Relaxed structures from a DFT study of an O vacancy holding one H in amorphous In-Ga-Zn oxide (In:Ga:Zn = 1:2:1)

They can include metastable forms and reference structures, such as a clean host or a free molecule. Learned potentials proposed many of the starting structures, and made any amorphous part.

A periodic cell (Ga36HIn18O98Zn18, charge +1), relaxed in HSE06:
171
Lattice="12.8074 0 0 0 12.8074 0 0 0 12.8074" pbc="T T T"
Zn 2.506 9.616 0.001
Ga 12.567 8.309 0.11
O 4.145 8.48 0.226
O 10.186 12.689 0.248
O 8.475 2.888 0.336
Ga 1.634 5.503 0.356
Zn 5.918 9.516 0.459
O 11.464 9.793 0.481
Ga 8.387 12.25 0.56
O 6.989 6.548 0.713
O 8.476 10.359 0.727
O 5.534 11.429 0.686
O 2.604 1.832 0.824
In 4.75 6.4 0.836
O 0.343 12.518 0.815
Ga 11.293 5.443 0.874
O 5.61 1.728 1.216
O 11.355 7.271 1.179
Zn 11.542 0.814 1.45
O 1.11 9.11 1.367
O 0.178 5.041 1.509
In 4.106 3.094 1.645
O 2.741 6.336 1.634
Ga 1.948 0.349 1.673
O 9.769 4.966 1.824
Ga 9.184 3.186 2.001
Zn 8.245 6.198 2.031
In 12.496 10.691 2.018
O 5.246 4.782 2.088
O 7.859 0.043 2.186
O 6.53 8.942 2.22
Ga 8.226 9.537 2.379
In 5.683 12.646 2.43
O 10.767 2.347 2.451
O 3.433 12.551 2.615
In 2.396 8.016 2.736
Ga 10.928 7.78 2.89
O 9.072 7.878 2.891
O 11.221 12.249 2.891
O 0.768 1.132 3.001
O 7.995 2.935 3.317
Zn 0.446 5.538 3.381
O 3.342 9.701 3.399
Zn 9.341 12.498 3.402
O 3.241 2.833 3.531
O 11.55 9.38 3.471
O 4.57 7.142 3.649
O 0.95 11.378 3.64
Ga 5.58 5.52 3.708
O 8.975 10.537 3.773
O 7.426 5.76 3.874
In 5.289 9.109 3.915
Ga 2.771 11.385 3.89
Ga 1.489 2.521 3.958
O 6.186 11.041 4.022
Ga 11.374 2.908 4.119
O 0.192 3.787 4.135
O 11.664 6.559 4.052
O 5.769 1.027 4.239
Ga 12.519 12.703 4.165
O 1.651 6.806 4.41
Ga 7.445 1.668 4.555
Zn 8.284 4.231 4.766
Zn 8.199 7.308 4.767
O 10.225 4.115 4.992
Ga 10.737 10.039 4.993
O 8.862 0.596 5.061
O 11.781 1.372 5.057
Zn 3.415 6.274 5.122
In 4.045 1.747 5.199
O 4.717 4.84 5.164
Ga 7.75 10.428 5.204
O 6.973 8.673 5.252
O 3.6 12.291 5.331
Ga 10.858 5.744 5.511
O 1.917 1.853 5.616
O 11.669 11.544 5.614
Zn 5.301 11.533 5.72
O 7.167 3.037 5.863
O 1.53 9.386 5.99
O 9.582 6.943 6.056
In 0.473 7.559 6.111
O 4.6 9.557 6.125
O 9.3 9.828 6.167
O 11.702 8.946 6.332
In 10.491 0.606 6.572
O 7.001 11.426 6.558
O 12.268 5.769 6.67
Ga 0.139 10.504 6.756
O 1.241 12.007 6.761
Ga 0.975 1.008 6.921
O 3.858 7.144 6.862
O 4.502 2.544 7.037
In 5.644 4.337 6.994
O 6.767 6.164 7.006
Ga 3.011 8.858 6.984
In 5.977 8.102 7.089
Zn 3.068 11.747 7.145
Ga 9.8 8.414 7.246
Zn 7.695 2.357 7.585
O 12.183 1.084 7.745
O 9.637 2.269 7.657
O 1.872 4.766 7.875
O 1.584 7.536 8.009
Ga 7.812 12.01 8.042
O 9.6 12.245 8.075
Zn 3.031 3.237 8.151
Ga 0.115 4.979 8.18
Ga 3.04 6.198 8.31
O 8.038 8.089 8.268
O 3.055 10.124 8.341
O 4.606 12.238 8.282
O 1.959 1.577 8.403
Ga 7.953 6.072 8.433
O 7.26 4.048 8.491
Zn 10.152 3.777 8.682
O 4.42 4.909 8.652
O 9.764 5.667 8.673
O 0.103 10.212 8.655
O 7.403 0.87 8.844
O 10.501 8.609 8.915
O 5.325 8.785 8.929
Ga 4.98 10.608 9.134
O 12.115 3.569 9.231
Zn 9.408 1.11 9.287
In 3.53 0.764 9.541
Zn 0.068 1.508 9.46
O 6.992 11.046 9.453
Ga 1.719 10.488 9.573
O 12.506 6.024 9.68
Ga 11.561 9.838 9.911
In 8.042 9.296 10.033
O 3.085 6.696 10.121
O 3.405 2.825 10.239
In 10.517 6.91 10.248
O 2.085 12.155 10.159
Ga 7.52 3.96 10.314
O 7.628 5.829 10.337
In 1.126 7.473 10.258
Zn 6.592 0.063 10.441
O 9.13 3.066 10.375
O 10.889 0.7 10.457
O 9.9 10.532 10.744
In 4.444 4.588 10.781
Ga 12.248 4.513 10.865
In 4.458 8.219 10.857
O 1.973 9.262 10.91
O 4.491 10.427 10.902
O 12 8.367 11.019
O 4.822 0.416 11.118
H 11.109 1.389 11.115
O 12.455 11.258 11.102
O 0.667 1.315 11.281
O 6.221 3.303 11.399
O 9.038 7.875 11.426
O 6.585 8.697 11.489
Ga 10.831 11.948 11.545
O 5.273 6.312 11.587
O 0.954 4.337 11.768
O 10.888 5.331 11.829
Ga 7.225 6.946 11.774
Ga 1.05 12.338 11.764
In 2.115 2.671 11.86
Ga 10.041 2.98 12.038
O 7.565 0.465 12.054
Ga 4.331 11.799 12.162
O 0.955 7.005 12.322
Zn 9.792 9.335 12.499
Ga 6.815 2.069 12.714
O 3.354 4.396 12.745
O 2.578 11.657 12.794

A periodic cell (Ga36HIn18O98Zn18, charge +1), relaxed in r2SCAN:
171
Lattice="12.8074 0 0 0 12.8074 0 0 0 12.8074" pbc="T T T"
Ga 6.63 2.209 0.12
Ga 12.612 8.336 0.074
Zn 2.542 9.73 0.053
O 2.842 11.68 0.21
Ga 1.633 5.527 0.317
O 4.123 8.48 0.295
O 8.414 2.758 0.359
O 11.508 9.844 0.41
Zn 5.885 9.387 0.537
Ga 7.592 11.999 0.612
O 5.774 11.436 0.656
O 0.423 12.43 0.677
O 2.605 1.841 0.835
Ga 11.29 5.464 0.813
In 4.736 6.355 0.85
O 6.96 6.603 0.771
O 8.557 10.407 0.755
O 11.362 7.303 1.127
Zn 11.709 0.89 1.378
O 5.473 1.722 1.385
O 1.135 9.109 1.367
Ga 2.094 0.212 1.515
O 0.174 5.039 1.456
In 4.003 3.156 1.731
O 2.724 6.276 1.657
O 9.758 4.999 1.758
Ga 9.211 3.209 1.927
Zn 8.259 6.215 2.037
In 12.523 10.685 1.98
O 5.292 4.756 2.112
O 7.723 0.021 2.217
O 10.852 2.455 2.293
O 6.561 9.018 2.29
Ga 8.284 9.54 2.404
In 2.47 8.026 2.701
O 11.218 12.283 2.739
In 5.603 12.685 2.675
O 0.757 1.099 2.818
O 3.461 12.62 2.75
Ga 10.973 7.787 2.856
O 9.11 7.886 2.889
Zn 9.334 12.512 3.236
O 8.05 2.966 3.302
Zn 0.529 5.545 3.317
O 11.563 9.401 3.435
O 3.377 9.741 3.377
O 3.191 2.892 3.608
O 4.588 7.153 3.626
O 0.962 11.387 3.611
Ga 5.617 5.532 3.725
O 8.996 10.582 3.779
Ga 1.441 2.443 3.88
O 7.459 5.794 3.872
Ga 11.393 2.987 3.986
O 11.741 6.586 4.016
In 5.293 9.13 3.998
Ga 2.764 11.38 3.965
O 0.236 3.802 4.077
O 6.162 11.088 4.122
Ga 12.512 12.726 4.053
O 5.771 1.114 4.391
O 1.715 6.803 4.379
Ga 7.467 1.748 4.59
Zn 8.32 4.278 4.765
Zn 8.236 7.327 4.781
O 8.847 0.579 4.936
O 11.764 1.421 4.882
O 10.258 4.149 4.916
Ga 10.758 10.066 4.967
Zn 3.447 6.255 5.134
O 4.765 4.842 5.184
Ga 7.779 10.455 5.233
In 3.978 1.748 5.261
O 7.002 8.678 5.269
O 3.615 12.263 5.399
O 1.838 1.706 5.533
Ga 10.901 5.761 5.462
O 11.696 11.595 5.527
O 7.272 3.097 5.924
Zn 5.329 11.554 5.883
O 9.627 6.939 6.045
In 0.511 7.603 6.004
O 1.597 9.442 5.953
O 9.334 9.789 6.137
O 4.613 9.56 6.175
In 10.466 0.641 6.342
O 11.761 9.001 6.296
O 12.324 5.811 6.591
O 7.037 11.33 6.657
Ga 0.149 10.487 6.77
Ga 0.97 0.961 6.942
O 3.935 7.138 6.864
O 1.246 11.963 6.895
In 5.695 4.295 7.032
O 6.818 6.128 7.02
Ga 3.014 8.834 7.017
O 4.445 2.571 7.082
In 6.026 8.089 7.122
Zn 3.067 11.649 7.179
Ga 9.79 8.399 7.257
O 12.133 1.078 7.649
O 9.722 2.249 7.662
Zn 7.808 2.357 7.69
O 1.909 4.8 7.873
O 1.629 7.563 7.929
O 9.679 12.201 7.86
Ga 0.141 5.064 8.112
Ga 7.875 12.104 8.075
Zn 3.009 3.258 8.205
Ga 3.086 6.221 8.308
O 8.083 8.051 8.284
O 4.559 12.212 8.289
O 1.904 1.595 8.436
O 3.09 10.057 8.431
Ga 7.977 5.998 8.471
O 7.074 0.87 8.579
O 7.298 4.032 8.61
O 4.462 4.946 8.683
O 9.789 5.598 8.725
O 0.147 10.157 8.692
Zn 10.149 3.683 8.856
O 10.574 8.577 8.879
Zn 10.263 0.881 9.044
O 5.467 8.819 8.99
O 12.176 3.675 9.176
Ga 5.095 10.651 9.18
Zn 0.002 1.718 9.417
O 7.016 11.105 9.493
In 3.54 0.761 9.551
O 12.549 6.134 9.602
Ga 1.751 10.53 9.607
Ga 11.527 9.868 9.908
In 7.992 9.295 10.037
O 3.094 6.821 10.089
H 11.277 1.434 10.186
O 3.462 2.821 10.222
In 1.132 7.593 10.207
In 10.514 6.906 10.259
O 2.04 12.181 10.316
Zn 6.783 0.26 10.369
O 7.634 5.839 10.389
O 9.118 0.224 10.493
Ga 7.609 3.974 10.455
O 9.181 3.059 10.575
In 4.515 4.591 10.783
Ga 12.367 4.645 10.787
O 9.797 10.357 10.77
O 12.089 11.557 10.848
In 4.491 8.244 10.878
O 4.486 10.433 10.925
O 11.992 8.404 11.018
O 1.853 9.383 11.031
O 4.921 0.421 11.081
O 0.614 1.486 11.276
Ga 10.4 12.039 11.383
O 6.218 3.372 11.51
O 9.041 7.812 11.498
O 5.28 6.344 11.604
O 6.595 8.72 11.57
Ga 0.716 12.491 11.615
O 1.058 4.383 11.689
Ga 9.182 1.632 11.801
O 11.002 5.303 11.789
Ga 7.258 6.958 11.824
In 2.179 2.682 11.855
O 7.409 0.614 12.22
Ga 4.449 11.832 12.153
O 0.983 7.025 12.275
Zn 9.831 9.282 12.513
O 10.393 0.521 12.745
O 3.41 4.41 12.752

A periodic cell (Ga36HIn18O98Zn18, charge +1), relaxed in HSE06:
171
Lattice="12.8074 0 0 0 12.8074 0 0 0 12.8074" pbc="T T T"
Zn 2.543 9.717 0.043
Ga 6.647 2.184 0.122
Ga 12.613 8.346 0.067
O 2.864 11.662 0.229
Ga 1.62 5.543 0.327
O 4.132 8.46 0.265
O 8.425 2.732 0.361
O 11.525 9.854 0.406
Zn 5.878 9.37 0.542
Ga 7.583 11.984 0.617
O 5.778 11.418 0.651
O 0.438 12.433 0.669
O 2.621 1.835 0.827
Ga 11.281 5.488 0.804
In 4.722 6.336 0.821
O 6.946 6.593 0.761
O 8.553 10.397 0.759
O 11.347 7.324 1.118
Zn 11.707 0.884 1.373
O 5.486 1.726 1.389
O 1.136 9.099 1.375
Ga 2.112 0.204 1.503
O 0.16 5.074 1.46
O 2.725 6.304 1.639
In 4.015 3.147 1.73
O 9.744 5.002 1.725
Ga 9.221 3.212 1.919
Zn 8.243 6.218 2.037
In 12.529 10.682 1.979
O 5.26 4.772 2.119
O 7.713 0 2.221
O 10.86 2.463 2.291
O 6.558 9.011 2.298
Ga 8.275 9.544 2.409
In 2.462 8.025 2.713
O 11.222 12.28 2.73
O 3.475 12.603 2.742
In 5.606 12.685 2.686
O 0.776 1.085 2.821
Ga 10.965 7.796 2.849
O 9.103 7.89 2.885
O 8.06 2.967 3.292
Zn 0.511 5.545 3.333
Zn 9.329 12.504 3.253
O 11.541 9.411 3.424
O 3.375 9.726 3.389
O 3.206 2.866 3.6
O 0.967 11.383 3.601
Ga 5.606 5.545 3.725
O 4.58 7.162 3.65
O 8.978 10.58 3.784
Ga 1.456 2.427 3.88
O 7.45 5.796 3.874
Ga 11.405 2.984 3.982
O 11.72 6.587 4.001
In 5.291 9.126 3.999
Ga 2.769 11.375 3.955
Ga 12.514 12.72 4.042
O 0.252 3.786 4.06
O 6.152 11.073 4.115
O 5.778 1.114 4.392
O 1.705 6.818 4.384
Ga 7.47 1.759 4.587
Zn 8.331 4.275 4.751
Zn 8.238 7.336 4.768
O 8.867 0.615 4.932
O 11.771 1.416 4.869
O 10.275 4.158 4.902
Ga 10.778 10.061 4.98
Zn 3.449 6.276 5.149
O 4.771 4.864 5.192
Ga 7.78 10.435 5.237
In 3.99 1.748 5.26
O 6.991 8.67 5.28
O 3.617 12.255 5.394
O 1.858 1.704 5.534
Ga 10.907 5.77 5.459
O 11.703 11.598 5.521
O 7.272 3.109 5.917
Zn 5.331 11.536 5.873
O 9.62 6.93 6.047
In 0.526 7.613 6.023
O 1.611 9.445 5.976
O 9.341 9.76 6.123
O 4.613 9.552 6.192
In 10.479 0.666 6.341
O 11.79 9.008 6.282
O 12.333 5.819 6.584
O 7.051 11.341 6.638
Ga 0.16 10.492 6.771
Ga 0.988 0.968 6.945
O 3.926 7.138 6.89
O 1.244 11.972 6.914
In 5.688 4.309 7.034
Ga 3.015 8.832 7.046
O 4.449 2.598 7.058
O 6.793 6.138 7.067
In 6.013 8.089 7.129
Zn 3.067 11.635 7.17
Ga 9.758 8.382 7.267
O 12.146 1.123 7.626
O 9.722 2.268 7.658
Zn 7.805 2.365 7.682
O 9.675 12.223 7.835
O 1.911 4.801 7.897
O 1.62 7.557 7.928
Ga 0.149 5.087 8.114
Ga 7.876 12.106 8.062
Zn 3.023 3.255 8.217
Ga 3.086 6.217 8.33
O 8.079 8.054 8.306
O 4.538 12.207 8.307
O 1.926 1.591 8.437
O 3.072 10.059 8.447
Ga 7.965 5.998 8.497
O 7.086 0.868 8.571
O 7.293 4.032 8.617
O 4.449 4.928 8.712
O 9.776 5.611 8.743
O 0.136 10.172 8.69
Zn 10.157 3.696 8.861
O 10.581 8.571 8.864
Zn 10.236 0.901 9.033
O 5.458 8.826 8.982
O 12.179 3.705 9.186
Ga 5.086 10.651 9.187
Zn 12.801 1.743 9.404
O 7.019 11.093 9.476
In 3.523 0.742 9.575
O 12.562 6.151 9.604
Ga 1.732 10.542 9.615
Ga 11.521 9.863 9.9
In 7.99 9.298 10.043
O 3.089 6.879 10.078
H 11.272 1.418 10.189
In 1.132 7.612 10.212
O 3.46 2.797 10.252
In 10.514 6.917 10.257
O 2.031 12.181 10.339
Zn 6.782 0.247 10.36
O 7.634 5.822 10.406
O 9.109 0.224 10.487
Ga 7.622 3.961 10.455
O 9.19 3.051 10.578
In 4.539 4.541 10.8
Ga 12.384 4.674 10.791
O 9.792 10.356 10.76
O 12.078 11.562 10.835
In 4.522 8.227 10.868
O 4.479 10.409 10.928
O 11.972 8.404 11.015
O 1.776 9.411 11.047
O 4.923 0.387 11.073
O 0.616 1.498 11.264
Ga 10.395 12.042 11.359
O 6.239 3.345 11.509
O 9.039 7.815 11.486
O 5.272 6.314 11.589
O 6.6 8.702 11.556
Ga 0.686 12.506 11.608
O 1.051 4.381 11.718
Ga 9.192 1.623 11.796
O 11.012 5.322 11.781
Ga 7.266 6.95 11.824
In 2.166 2.687 11.869
O 7.415 0.593 12.224
Ga 4.452 11.81 12.154
O 0.965 7.025 12.265
Zn 9.841 9.289 12.509
O 10.405 0.517 12.722
O 3.416 4.403 12.758
